Relaxed surfaces of Ba2NiPtO6 (P21/m)

Miller indices refer to the conventional cell with roughly a = 5.2 Å, b = 5.7 Å, c = 9.8 Å, beta = 90.0°. A slab's termination, or an adsorbate's site, needn't be the most stable one. Unless it was free, the lattice is the bulk crystal's, which may come from another functional.

A (111) slab with Ba4Ni2O4 beyond the crystal's formula (Ba16Ni8O40Pt6), relaxed in r2SCAN:
70
Lattice="7.7112 0 0 3.504 10.4734 0 0 0 29.9969" pbc="T T F"
O 5.918 6.143 8.084
Ni 5.111 4.648 8.399
O 4.066 3.066 8.626
O 2.778 5.749 8.837
Ba 2.37 1.183 9.523
Ba 8.005 5.942 9.503
Ba 4.46 7.404 9.837
O 8.844 3.391 9.951
Pt 3.054 4.181 10.015
O 4.946 4.795 10.194
Ba 6.099 2.34 10.419
O 9.432 10.179 10.456
Ni 7.875 9.716 11.044
O 5.98 9.639 11.11
O 6.679 6.982 11.396
O 3.134 2.699 11.468
O 2.151 5.112 11.563
Ni 1.364 3.43 11.834
O 8.275 1.735 12.119
O 7.329 4.101 12.145
O 4.064 7.566 12.662
Pt 5.957 8.299 12.672
O 7.797 9.128 12.75
Ba 4.69 4.836 12.953
Ba 10.384 10.01 12.985
O 5.461 1.998 13.482
Ba 8.5 6.309 13.462
Ba 2.954 1.059 13.611
Pt 7.334 2.747 13.624
O 1.498 3.492 13.721
O 5.955 7.007 14.235
O 5.033 9.345 14.229
Ni 4.221 7.659 14.569
O 3.405 5.969 14.91
O 10.171 8.294 14.887
O 7.328 1.403 15.11
O 6.383 3.728 15.086
Ni 5.568 2.038 15.428
O 4.755 0.352 15.768
O 3.833 2.69 15.762
O 8.291 6.205 16.276
Pt 2.454 6.95 16.373
Ba 6.834 8.638 16.386
Ba 1.289 3.388 16.535
O 4.327 7.699 16.515
Ba 5.098 4.861 17.044
Ba 10.62 10.161 17.012
O 1.991 0.569 17.247
Pt 3.831 1.398 17.325
O 5.724 2.131 17.335
O 2.459 5.596 17.852
O 9.224 7.962 17.878
Ni 8.424 6.267 18.163
O 7.637 4.585 18.433
O 6.654 6.998 18.529
O 3.109 2.715 18.6
O 3.808 0.058 18.887
Ni 5.417 10.455 18.952
O 3.86 9.992 19.541
Ba 3.689 7.357 19.577
O 4.842 4.902 19.803
Pt 6.735 5.516 19.982
O 8.655 6.306 20.046
Ba 5.328 2.293 20.16
Ba 1.783 3.755 20.494
Ba 7.418 8.514 20.474
O 7.01 3.948 21.16
O 5.722 6.631 21.371
Ni 4.677 5.049 21.598
O 3.87 3.553 21.913

A (111) slab with Ba4Ni2O6 beyond the crystal's formula (Ba16Ni8O42Pt6, net moment 4 μB), relaxed in r2SCAN:
72
Lattice="7.7112 0 0 3.504 10.4734 0 0 0 29.9969" pbc="T T F"
O 5.903 6.325 8.126
Ni 4.909 4.962 8.341
O 4.183 3.161 8.582
O 3.089 5.542 8.587
Ba 8.199 6.114 9.487
Ba 2.768 1.027 9.589
O 1.23 3.369 9.893
Pt 3.131 4.152 10.012
Ba 4.22 7.513 10.112
Ba 6.218 2.431 10.306
O 4.977 4.867 10.294
O 4.966 0.262 10.616
O 9.433 8.243 10.601
Ni 7.85 9.038 11.006
O 6.941 7.334 11.327
O 5.928 9.638 11.251
O 3.123 2.769 11.51
O 2.153 5.11 11.502
Ni 1.371 3.437 11.785
O 8.271 1.742 12.081
O 7.351 4.121 12.094
O 4.051 7.514 12.73
Pt 5.944 8.301 12.783
Ba 10.223 9.955 12.885
O 7.763 9.071 13.05
Ba 4.601 4.704 13.055
Ba 8.57 6.376 13.445
O 5.468 2.019 13.486
Ba 2.952 1.007 13.58
Pt 7.351 2.756 13.581
O 1.509 3.5 13.666
O 5.937 6.95 14.305
O 4.978 9.279 14.272
Ni 4.192 7.614 14.61
O 3.365 5.941 14.945
O 10.169 8.281 14.923
O 7.33 1.416 15.074
O 6.423 3.756 15.051
Ni 5.596 2.083 15.386
O 4.81 0.418 15.725
O 3.852 2.747 15.692
O 8.279 6.197 16.331
Pt 2.437 6.941 16.416
Ba 6.836 8.69 16.417
O 4.32 7.678 16.511
Ba 1.218 3.321 16.552
O 2.025 0.626 16.947
Ba 5.187 4.993 16.942
Ba 10.781 10.215 17.112
Pt 3.844 1.396 17.214
O 5.737 2.183 17.267
O 2.437 5.576 17.903
O 9.228 7.955 17.916
Ni 8.417 6.26 18.212
O 7.635 4.587 18.495
O 6.665 6.928 18.487
O 3.861 0.059 18.746
O 2.847 2.363 18.67
Ni 1.938 0.659 18.991
O 8.066 1.454 19.396
O 4.822 9.435 19.381
O 4.812 4.83 19.703
Ba 3.57 7.266 19.691
Ba 5.568 2.184 19.884
Pt 6.658 5.545 19.985
O 8.558 6.328 20.104
Ba 7.02 8.67 20.408
Ba 1.589 3.583 20.509
O 6.699 4.154 21.41
O 5.606 6.536 21.415
Ni 4.879 4.735 21.655
O 3.885 3.372 21.87

A (111) slab with O4 beyond the crystal's formula (Ba24Ni12O76Pt12), relaxed in r2SCAN:
124
Lattice="11.044 0 0 -4.8932 14.6255 0 0 0 26.6151" pbc="T T F"
O 7.591 0.543 7.763
O 1.635 14.197 7.812
O 6.259 12.14 8.054
O 8.565 4.66 8.232
O 5.561 8.308 8.173
Ni 6.002 1.269 8.295
O 3.634 6.689 8.287
Ni 3.85 8.393 8.499
O 6.139 3.072 8.61
O 4.202 1.427 8.712
O 3.861 10.358 8.688
O 1.895 8.722 8.775
Ba 6.064 5.858 8.896
Ba 3.77 12.974 9.131
O 10.893 0.08 9.243
O 0.103 4.578 9.318
O 8.475 7.345 9.281
Pt -3.785 13.087 9.295
Pt -1.401 5.688 9.371
O -2.35 11.832 9.405
Ba 1.738 2.283 9.488
Ba -0.634 9.56 9.522
Ba 6.342 9.953 9.844
Ba 8.531 2.589 9.915
O 1.241 11.566 9.995
O 3.623 4.222 10.095
Pt 2.556 10.012 10.124
O 6.231 1.146 10.153
Pt 4.908 2.69 10.151
Ba 1.982 6.39 10.203
Ba -0.473 13.678 10.189
O 3.861 8.511 10.308
O -0.621 7.021 10.811
O 6.07 12.816 10.828
O -3.047 14.397 10.752
O 8.388 5.51 10.86
Ni 11.013 0.031 11.089
Ni 8.559 7.336 11.133
O 9.159 0.209 11.362
O -0.003 1.886 11.357
O 6.723 7.575 11.409
O -2.393 9.189 11.417
O 5.583 3.905 11.605
O 1.222 9.647 11.626
O 3.163 11.289 11.585
O 3.64 2.309 11.682
Ni 1.322 11.5 11.892
Ni 3.755 4.167 11.963
O -0.54 11.725 12.204
O 1.372 13.376 12.228
O 1.914 4.406 12.3
O 3.839 6.041 12.274
O 8.42 2.993 12.745
Pt 9.737 1.463 12.85
O 5.998 10.315 12.832
Pt 7.317 8.791 12.906
Ba -0.671 5.171 12.981
O -2.41 7.256 13.029
Ba -3.149 12.464 12.992
O -4.863 14.57 12.988
Ba 3.566 8.802 13.125
Ba 5.936 1.51 13.215
Ba 6.366 5.581 13.4
Ba 3.842 12.914 13.49
Ba 1.929 1.92 13.634
O 1.227 7.146 13.628
Ba -0.487 9.252 13.623
O -1.226 14.46 13.586
Pt 0.092 12.925 13.709
Pt 2.565 5.627 13.766
O 1.41 11.401 13.784
O 3.881 4.097 13.87
O 8.463 1.049 14.341
O -0.656 2.685 14.315
O 6.036 8.34 14.387
O -3.096 9.991 14.411
Ni 8.547 2.923 14.653
Ni 6.087 10.216 14.724
O 8.662 4.781 14.934
O 6.718 3.185 15.011
O 4.245 10.427 15.03
O 6.186 12.069 14.989
O -1.242 12.528 15.198
O 0.685 14.141 15.206
O 1.26 5.205 15.258
O 3.143 6.881 15.253
Ni 1.289 7.059 15.526
Ni -1.151 14.38 15.482
O 1.879 0.069 15.804
O 3.914 1.58 15.755
O 1.338 8.9 15.787
O -0.589 7.319 15.863
O 3.548 13.205 16.307
Ba 10.319 0.701 16.412
Ba 7.881 8.038 16.426
O 8.678 2.868 16.52
Pt 7.393 4.401 16.464
O 6.07 5.945 16.462
Pt 4.853 11.704 16.491
O 6.167 10.151 16.62
Ba 3.77 4.502 16.7
Ba 1.066 11.763 16.771
Ba -0.48 4.807 17.127
Ba -3.002 12.156 17.093
Pt 2.658 1.402 17.244
O -1.286 9.884 17.211
O 1.155 2.512 17.297
Pt 0.149 8.629 17.32
O -1.066 14.371 17.334
O 1.408 7.01 17.372
Ba 3.638 8.742 17.484
Ba 6.237 1.232 17.719
O 5.513 12.994 17.841
O 8.099 5.664 17.903
O 3.547 11.358 17.927
O 6.163 4.019 18.005
Ni 3.559 13.323 18.116
O 8.668 0.401 18.328
Ni 6.299 5.822 18.32
O 3.737 2.431 18.384
O 1.847 13.408 18.442
O 1.149 9.576 18.561
O 5.773 7.52 18.803
O 4.711 6.547 18.852

A (111) slab with O4 beyond the crystal's formula (Ba24Ni12O76Pt12), relaxed in r2SCAN:
124
Lattice="11.044 0 0 -4.8932 14.6255 0 0 0 26.6151" pbc="T T F"
O 7.659 0.583 7.812
O 1.695 14.245 7.843
O 8.65 4.765 8.083
O 5.493 8.264 8.141
O 6.246 12.089 8.105
Ni 6.063 1.313 8.331
O 3.548 6.665 8.271
Ni 3.788 8.365 8.481
O 4.256 1.46 8.729
O 6.194 3.119 8.658
O 3.825 10.332 8.668
O 1.844 8.713 8.776
Ba 5.994 5.859 8.968
Ba 3.793 12.965 9.142
O 10.932 0.053 9.258
Pt -1.443 5.744 9.33
O 8.408 7.398 9.267
O -2.288 11.866 9.329
Pt -3.757 13.059 9.308
Ba 1.755 2.3 9.537
Ba -0.66 9.567 9.503
O -0.063 4.435 9.567
Ba 6.311 9.904 9.804
Ba 8.65 2.618 9.885
O 1.236 11.565 9.986
O 3.637 4.243 10.107
Pt 2.532 10 10.111
O 6.272 1.191 10.204
Pt 4.939 2.718 10.177
Ba 1.918 6.359 10.2
Ba -0.434 13.706 10.18
O 3.82 8.482 10.29
O -0.664 7.059 10.77
O 6.079 12.792 10.828
O -3.013 14.368 10.763
O 8.425 5.513 10.868
Ni 0 0.005 11.104
Ni 8.527 7.353 11.12
O 9.19 0.196 11.361
O 0.036 1.85 11.376
O 6.689 7.571 11.416
O -2.435 9.205 11.408
O 5.583 3.939 11.637
O 1.209 9.648 11.619
O 3.165 11.273 11.565
O 3.651 2.324 11.693
Ni 1.325 11.499 11.882
Ni 3.752 4.184 11.976
O -0.532 11.732 12.203
O 1.389 13.373 12.22
O 1.907 4.411 12.3
O 3.82 6.058 12.275
O 8.445 2.97 12.728
O 5.979 10.321 12.845
Pt 9.761 1.444 12.853
Ba -0.687 5.154 12.936
Pt 7.294 8.793 12.907
O -2.426 7.264 13.018
Ba -3.132 12.459 13.001
O -4.842 14.548 13.005
Ba 3.548 8.817 13.128
Ba 5.975 1.488 13.165
Ba 6.327 5.603 13.45
Ba 3.861 12.899 13.487
O 1.207 7.168 13.61
Ba -0.504 9.257 13.614
O -1.21 14.452 13.597
Ba 1.945 1.936 13.679
Pt 0.114 12.923 13.708
Pt 2.54 5.647 13.762
O 1.429 11.395 13.77
O 3.857 4.121 13.887
O 8.481 1.033 14.34
O -0.649 2.679 14.315
O 6.019 8.343 14.395
O -3.104 9.984 14.412
Ni 8.55 2.907 14.639
Ni 6.084 10.217 14.733
O 8.651 4.766 14.922
O 6.719 3.151 14.978
O 4.244 10.443 15.05
O 6.199 12.068 14.996
O 1.222 5.24 15.239
O -1.2 12.511 15.207
O 0.719 14.145 15.199
O 3.111 6.894 15.254
Ni 1.257 7.086 15.511
Ni -1.118 14.363 15.495
O 3.877 1.577 15.747
O 1.922 0.031 15.845
O 1.329 8.924 15.788
O -0.622 7.348 15.852
O 3.588 13.234 16.325
Ba 10.383 0.731 16.415
Pt 7.363 4.372 16.438
O 6.029 5.899 16.411
Ba 7.842 8.01 16.435
O 8.664 2.847 16.508
Pt 4.877 11.716 16.504
O 6.172 10.151 16.63
Ba 3.652 4.472 16.73
Ba 1.097 11.812 16.812
O 1.32 2.656 17.048
Ba -0.498 4.791 17.078
Ba -2.975 12.149 17.112
Pt 2.7 1.346 17.285
Pt 0.122 8.657 17.308
O -1.348 9.85 17.286
O -1 14.318 17.348
O 1.37 7.037 17.357
Ba 3.615 8.751 17.473
Ba 6.307 1.232 17.647
O 5.565 13.004 17.839
O 8.046 5.63 17.886
O 3.583 11.384 17.947
O 6.108 3.972 17.957
Ni 3.62 13.351 18.135
O 8.753 0.426 18.344
Ni 6.238 5.778 18.284
O 3.651 2.326 18.532
O 1.163 9.627 18.51
O 1.916 13.452 18.475
O 4.642 6.507 18.803
O 5.714 7.471 18.772

A (111) slab with O4 beyond the crystal's formula (Ba24Ni12O76Pt12, net moment 8 μB), relaxed in r2SCAN:
124
Lattice="11.044 0 0 -4.8932 14.6255 0 0 0 26.6151" pbc="T T F"
O -1.316 5.72 7.41
O 7.777 0.671 7.85
O 1.799 14.36 7.835
O 5.431 8.311 8.117
O 3.456 6.732 8.205
O 6.255 12.075 8.173
Ni 6.164 1.432 8.306
Ni 3.736 8.406 8.446
O 4.338 1.57 8.697
O 6.298 3.26 8.695
O 3.782 10.355 8.664
O 1.793 8.76 8.773
Pt -1.355 5.87 9.16
Ba 5.883 5.94 9.182
O 8.391 7.491 9.204
O -2.155 12.008 9.204
Ba 3.808 13.023 9.174
O 11 0.039 9.298
Pt -3.698 13.044 9.341
Ba -0.695 9.624 9.448
Ba 1.767 2.359 9.552
O -0.157 4.384 9.614
Ba 6.223 9.912 9.874
O 1.223 11.617 9.996
Ba 8.657 2.676 10.055
O 3.645 4.322 10.073
Pt 2.497 10.031 10.112
Pt 4.987 2.796 10.157
Ba 1.864 6.369 10.183
Ba -0.345 13.838 10.174
O 3.767 8.507 10.323
O 6.309 1.297 10.353
O 8.466 5.484 10.727
O -0.73 7.019 10.739
O 6.092 12.789 10.837
O -2.963 14.348 10.802
Ni 8.491 7.328 11.049
Ni -4.839 14.621 11.14
O 9.247 0.194 11.389
O 0.097 1.836 11.43
O 6.661 7.553 11.365
O -2.457 9.192 11.378
O 3.664 2.363 11.641
O 5.581 4.013 11.637
O 1.168 9.679 11.606
O 3.15 11.284 11.571
Ni 3.741 4.222 11.942
Ni 1.311 11.529 11.893
O 1.886 4.429 12.249
O -0.536 11.79 12.225
O 3.79 6.09 12.252
O 1.408 13.392 12.25
O 8.481 2.951 12.765
O 5.988 10.313 12.833
Pt 9.807 1.427 12.895
Ba -0.738 5.126 12.905
Pt 7.282 8.761 12.876
O 8.586 7.216 12.956
Ba -3.099 12.462 13.021
O -4.799 14.533 13.048
Ba 6.001 1.482 13.104
Ba 3.515 8.829 13.12
Ba 6.301 5.609 13.512
Ba 3.893 12.887 13.495
O 1.163 7.183 13.567
Ba -0.537 9.254 13.594
Ba 1.996 1.964 13.71
Pt 2.494 5.663 13.72
Pt 0.126 12.955 13.739
O -1.178 14.5 13.659
O 1.42 11.403 13.782
O 3.821 4.14 13.851
O 8.511 1 14.363
O -0.628 2.662 14.366
O 6 8.324 14.365
O -3.1 9.926 14.391
Ni 8.56 2.868 14.673
Ni 6.098 10.187 14.722
O 6.721 3.077 14.978
O 8.638 4.728 14.974
O 4.258 10.432 15.044
O 6.24 12.037 15.009
O 1.161 5.255 15.185
O 3.055 6.897 15.226
O -1.179 12.524 15.237
O 0.748 14.163 15.25
Ni 1.204 7.095 15.475
Ni -1.083 14.388 15.566
O -0.673 7.368 15.813
O 1.316 8.927 15.778
O 1.988 0.072 15.876
O 3.835 1.607 15.888
O 5.992 5.793 16.262
O 3.642 13.209 16.292
Ba 10.438 0.721 16.432
Ba 7.753 7.879 16.442
O 8.656 2.768 16.542
Pt 7.315 4.294 16.458
Pt 4.911 11.685 16.503
Ba 3.645 4.414 16.56
O 6.185 10.099 16.619
Ba 1.185 11.804 16.741
O 1.414 2.706 17.002
Ba -0.51 4.732 17.063
Ba -2.941 12.092 17.167
O 1.301 7.052 17.318
Pt 0.063 8.672 17.274
Ba 6.419 1.15 17.433
Ba 3.6 8.693 17.441
O -1.481 9.708 17.411
O -0.983 14.225 17.411
Pt 2.613 1.221 17.455
O 5.616 12.956 17.842
O 6.004 3.83 17.92
O 7.964 5.52 17.918
O 3.627 11.362 17.951
Ni 3.673 13.31 18.169
Ni 6.138 5.659 18.309
O 8.845 0.358 18.41
O 1.153 9.641 18.442
O 1.977 13.405 18.498
O 4.525 6.419 18.765
O 5.609 7.356 18.78
O 2.574 1.37 19.205

A (111) slab with O8 beyond the crystal's formula (Ba24Ni12O80Pt12), relaxed in r2SCAN:
128
Lattice="7.7112 0 0 -0.7031 20.9467 0 0 0 26.6151" pbc="T T F"
O 2.402 6.172 7.8
O 1.876 7.512 7.794
O 5.964 16.135 8.233
O 5.009 18.475 8.21
O 1.121 2.125 8.299
Ni 0.652 6.259 8.327
O 5.89 9.693 8.268
O 4.683 12.522 8.267
O 1.55 20.224 8.264
Ni 4.443 16.883 8.504
O -0.093 4.617 8.675
O 6.714 6.982 8.67
O 2.552 17.487 8.743
O 3.511 15.122 8.764
Ba -0.209 18.133 9.094
Pt 1.61 0.658 9.244
Pt 5.197 11.08 9.223
Ba 4.191 7.684 9.301
O 3.272 10.33 9.286
O 6.716 20.87 9.317
Ba 1.998 12.875 9.439
Ba 6.106 2.367 9.467
O 3.429 1.396 9.559
O 7.031 11.754 9.561
Ba 0.293 9.212 9.925
Ba 2.289 3.861 10.046
O 4.792 4.873 10.017
Ba 5.86 14.318 10.024
O 0.676 15.337 9.985
Ba 3.663 19.712 9.976
Pt 6.663 5.601 10.138
Pt 2.53 16.114 10.119
O 0.851 6.346 10.154
O 4.371 16.869 10.31
O 5.243 9.789 10.815
O 4.332 12.053 10.822
O 0.954 20.304 10.829
O 0.772 1.634 10.853
Ni 3.502 10.408 11.137
Ni 6.94 20.918 11.168
O 2.715 8.727 11.427
O 5.915 0.643 11.494
O 1.777 11.08 11.451
O 6.163 19.246 11.456
O 6.609 4.217 11.612
O 5.7 6.581 11.617
O 2.484 14.703 11.587
O 1.539 17.052 11.596
Ni 4.884 4.909 11.905
Ni 0.748 15.377 11.867
O 4.062 3.237 12.2
O 3.136 5.58 12.209
O -0.054 13.693 12.174
O 6.709 16.031 12.185
O -0.109 8.955 12.818
Pt 1.763 9.698 12.928
Ba 6.171 11.443 12.927
O 3.329 19.437 12.856
Ba 2.597 0.97 12.966
O 3.639 10.45 13.036
Pt 5.196 20.192 12.959
O 0.066 0.003 13.067
Ba 0.474 6.151 13.089
Ba 3.996 16.614 13.147
Ba 4.416 7.765 13.526
O 4.824 13.912 13.549
Ba 0.191 18.248 13.468
O 1.251 3.465 13.58
Ba 2.293 12.945 13.649
Ba 6.43 2.473 13.688
Pt 3.127 4.217 13.687
Pt 6.702 14.67 13.656
O 4.999 4.961 13.797
O 0.858 15.426 13.759
O 4.944 0.222 14.441
O 1.754 8.336 14.406
O 0.828 10.679 14.415
O 5.189 18.831 14.43
Ni 0.006 9.007 14.711
Ni 3.439 19.486 14.748
O 6.901 7.335 14.998
O 5.992 9.698 15.003
O 2.648 17.81 15.019
O 1.703 20.159 15.028
O 6.686 13.273 15.121
O 3.113 2.836 15.165
O 2.175 5.188 15.188
O 5.735 15.616 15.159
Ni 4.959 13.944 15.447
Ni 1.388 3.507 15.478
O 0.558 1.862 15.793
O 7.358 4.126 15.8
O 4.118 12.282 15.762
O 3.233 14.558 15.786
O -0.184 17.994 16.305
O 4.04 7.57 16.461
Pt 5.938 8.314 16.477
Pt 1.657 18.748 16.496
O 0.098 9.042 16.598
Ba 2.601 10.055 16.569
Ba 0.524 15.15 16.639
O 3.511 19.525 16.63
Ba 6.038 20.545 16.591
Ba 4.597 4.704 16.69
O 5.57 2.162 17.054
Ba 6.496 11.548 17.148
O 1.461 12.52 17.056
Ba 2.892 1.041 17.176
O 1.619 3.585 17.329
Ba 0.699 6.232 17.314
O 5.182 13.992 17.298
Pt 7.404 2.836 17.392
Pt 3.28 13.258 17.371
Ba 4.396 16.73 17.521
O 5.888 6.933 17.945
O 4.983 9.299 17.94
O 1.635 17.376 17.872
O 0.676 19.741 17.851
Ni -0.256 17.98 18.111
O 0.207 1.394 18.348
O 6.711 4.223 18.347
Ni 4.238 7.656 18.288
O 3.769 11.791 18.316
O 2.637 14.638 18.351
O 6.889 16.387 18.405
O 5.935 18.728 18.382
O 3.014 6.404 18.821
O 2.488 7.743 18.815

A (111) slab with O8 beyond the crystal's formula (Ba24Ni12O80Pt12, net moment 19.9 μB), relaxed in r2SCAN:
128
Lattice="7.7112 0 0 -0.7031 20.9467 0 0 0 26.6151" pbc="T T F"
O 2.395 6.161 7.787
O 1.863 7.486 7.785
O 5.941 16.087 8.133
O 1.217 2.036 8.195
O 5.884 9.743 8.203
O 4.772 12.446 8.155
O 5.006 18.464 8.169
O 1.543 20.271 8.184
Ni 0.624 6.227 8.271
Ni 4.456 16.87 8.414
O -0.129 4.578 8.679
O 6.67 6.947 8.657
O 3.545 15.159 8.716
O 2.606 17.471 8.693
Ba -0.134 18.128 9.114
Pt 1.649 0.647 9.318
Ba 4.195 7.683 9.267
O 3.324 10.352 9.295
Pt 5.226 11.089 9.295
O 6.769 20.868 9.329
Ba 6.138 2.38 9.506
Ba 2.01 12.889 9.484
O 3.373 1.322 9.805
O 6.965 11.729 9.787
O 4.759 4.839 10.009
Ba 0.244 9.052 9.989
O 0.651 15.327 9.952
Ba 2.219 3.954 10.097
Pt 6.652 5.584 10.123
Ba 5.795 14.387 10.091
Pt 2.534 16.104 10.103
Ba 3.644 19.579 10.065
O 0.792 6.326 10.323
O 4.332 16.843 10.449
O 5.238 9.744 10.831
O 4.304 12.099 10.826
O 0.957 20.229 10.84
O 0.754 1.653 10.856
Ni 3.5 10.414 11.144
Ni 6.944 20.905 11.179
O 2.706 8.74 11.414
O 1.77 11.077 11.435
O 6.157 19.24 11.447
O 5.919 0.627 11.488
O 6.609 4.2 11.605
O 5.695 6.565 11.591
O 2.468 14.688 11.57
O 1.52 17.049 11.558
Ni 0.74 15.374 11.844
Ni 4.885 4.896 11.895
O 4.063 3.228 12.206
O 3.144 5.567 12.214
O -0.068 13.694 12.165
O 6.708 16.033 12.173
O -0.125 8.957 12.822
Pt 1.748 9.703 12.92
Ba 6.171 11.443 12.909
O 3.321 19.433 12.877
Ba 2.601 0.97 12.96
O 3.623 10.458 13.034
Pt 5.193 20.184 12.964
Ba 0.468 6.14 13.099
O -0.64 20.942 13.067
Ba 3.973 16.602 13.165
Ba 4.422 7.775 13.517
O 4.827 13.92 13.548
Ba 0.214 18.26 13.451
O 1.267 3.458 13.581
Ba 6.431 2.473 13.706
Pt 3.142 4.213 13.695
Ba 2.289 12.946 13.655
Pt 6.705 14.678 13.651
O 0.866 15.429 13.738
O 5.015 4.959 13.793
O 4.958 0.222 14.45
O 1.746 8.348 14.402
O 0.827 10.687 14.409
O 5.19 18.829 14.442
Ni 0.005 9.02 14.72
Ni 3.447 19.488 14.771
O 6.906 7.351 15.024
O 5.993 9.715 15.011
O 1.719 20.174 15.046
O 6.682 13.289 15.127
O 2.667 17.813 15.057
O 3.12 2.838 15.18
O 2.184 5.176 15.201
O 5.741 15.623 15.168
Ni 4.954 13.958 15.436
Ni 1.39 3.502 15.471
O 0.587 1.816 15.789
O 7.364 4.172 15.784
O 4.136 12.262 15.76
O 3.23 14.633 15.775
O -0.145 18.02 16.166
O 4.098 7.59 16.292
Pt 5.949 8.331 16.492
Ba 2.671 9.962 16.518
Ba 0.543 15.283 16.55
Pt 1.653 18.758 16.512
Ba 6.103 20.476 16.524
Ba 4.646 4.863 16.626
O 0.131 9.077 16.606
O 3.536 19.536 16.663
O 5.636 2.186 16.828
O 1.517 12.594 16.81
Ba 2.88 1.027 17.131
Ba 6.463 11.536 17.109
Pt 7.375 2.826 17.32
O 1.566 3.564 17.32
Ba 0.695 6.233 17.348
Pt 3.241 13.269 17.297
O 5.13 13.995 17.286
Ba 4.321 16.735 17.501
O 5.019 9.337 17.936
O 1.581 17.392 17.922
O 0.642 19.703 17.899
O 5.931 6.969 17.958
Ni -0.269 17.993 18.201
Ni 4.266 7.688 18.344
O 6.717 4.172 18.412
O 3.673 11.88 18.42
O 2.644 14.591 18.431
O 6.893 16.398 18.446
O 0.118 1.47 18.46
O 5.957 18.775 18.482
O 3.027 6.43 18.831
O 2.495 7.755 18.828
